Relaxed structures from a DFT study of the etch step (*O)2SiF2 + CH3F(g) → (*O)SiF3 + *OCH3 (CH3F breaking the Si-O back bond; once the site has reacted with 1 HF) on amorphous SiO2 with 4.1 OH per nm²

They can include metastable forms, forms that only their symmetry keeps from distorting, and reference structures, such as a clean host or a free molecule. Many lattices were held, and may come from another functional. Learned potentials proposed many of the starting structures, and made any amorphous part.

A slab (1 C, 3 F, 15 H, 59 O and 29 Si atoms), relaxed in r2SCAN+rVV10 with the first 34 atoms held:
107
Lattice="12.0481 0 0 -0.1842 12.0409 0 0 0 25" pbc="T T F"
H 6.495 8.504 6
H 1.397 2.37 6.221
H 5.891 4.253 6.189
H 11.44 11.547 6.236
O 0.269 11.59 6.618
O 0.771 2.226 6.933
O 8.161 3.645 7.092
H 10.634 4.226 7.212
Si 6.606 3.958 7.436
Si 6.571 8.685 7.449
Si 0.771 0.764 7.654
O 7.192 10.182 7.744
H 2.94 4.14 7.884
Si 9.444 3.98 8.027
O 5.941 2.668 8.148
O 7.549 7.546 8.092
O 5.076 8.57 8.086
O 2.237 0.405 8.21
O 6.488 5.182 8.481
O 9.145 0.083 8.704
O 11.695 0.874 8.784
O 9.067 5.368 8.81
O 3.884 10.753 8.875
O 9.703 2.679 8.951
Si 7.654 6.183 8.968
Si 7.948 10.878 9
Si 3.326 0.06 9.346
Si 10.2 1.178 9.301
Si 4.285 9.267 9.312
O 8.806 9.659 9.647
O 2.968 8.441 9.835
O 6.863 11.426 10.101
O 5.329 9.28 10.562
O 2.308 11.819 10.685
Si 2.953 4.263 9.347
O 2.961 5.863 9.478
Si 5.349 2.517 9.649
O 4.479 1.151 9.66
O 4.325 3.709 10.002
O 1.725 3.565 10.179
O 7.357 6.471 10.532
Si 2.87 7.014 10.577
O 6.597 2.648 10.665
O 10.259 1.029 10.905
Si 9.269 9.542 11.197
O 1.459 6.785 11.344
O 10.823 9.901 11.38
O 4.183 7.013 11.545
Si 1.288 3.232 11.718
Si 7.146 11.549 11.714
O 11.724 3.058 11.773
O 9.006 8.064 11.764
O 9.054 3.135 11.9
Si 4.984 8.394 11.905
Si 10.381 2.191 12.034
Si 7.519 2.568 11.998
Si 7.691 7.142 11.956
O 8.392 10.589 12.057
Si 2.064 0.259 12.157
O 7.721 0.98 12.213
O 2.028 1.88 12.245
O 0.382 11.75 12.34
O 6.429 8.019 12.508
O 1.697 4.507 12.661
Si 11.643 10.386 12.676
O 5.945 11.148 12.739
Si 1.221 6.059 12.775
O 3.962 9.203 12.856
O 8.027 6.074 13.107
O 0.58 9.169 13.067
O 6.756 3.275 13.225
O 11.743 6.116 13.341
O 2.814 11.594 13.288
O 10.441 1.482 13.481
H 7.27 3.821 13.848
O 2.043 7.014 13.826
O 10.673 10.834 13.905
Si 3.416 10.239 13.967
F 4.212 2.425 14.1
Si 1.275 8.382 14.311
Si 6.019 11.284 14.376
Si 10.736 0.294 14.531
Si 8.233 6.285 14.709
O 6.207 0.818 14.807
Si 11.31 6.5 14.884
O 2.331 9.455 14.904
O 4.64 10.65 14.929
O 9.743 6.802 14.96
O 7.258 10.491 15.025
H 8.075 11.008 15.213
O 0.042 0.752 15.305
Si 5.128 1.906 15.255
O 7.992 4.782 15.295
O 0.1 7.857 15.302
H 7.267 8.255 15.287
O 7.189 7.297 15.404
O 9.461 0.157 15.547
H 8.662 2.084 15.657
H 0.439 0.145 15.934
O 11.603 5.28 15.908
F 5.848 3.117 15.963
H 7.373 4.664 16.021
H 0.446 4.931 15.985
F 4.162 1.303 16.343
C 9.026 1.292 16.315
H 9.849 1.673 16.925
H 8.216 0.957 16.964
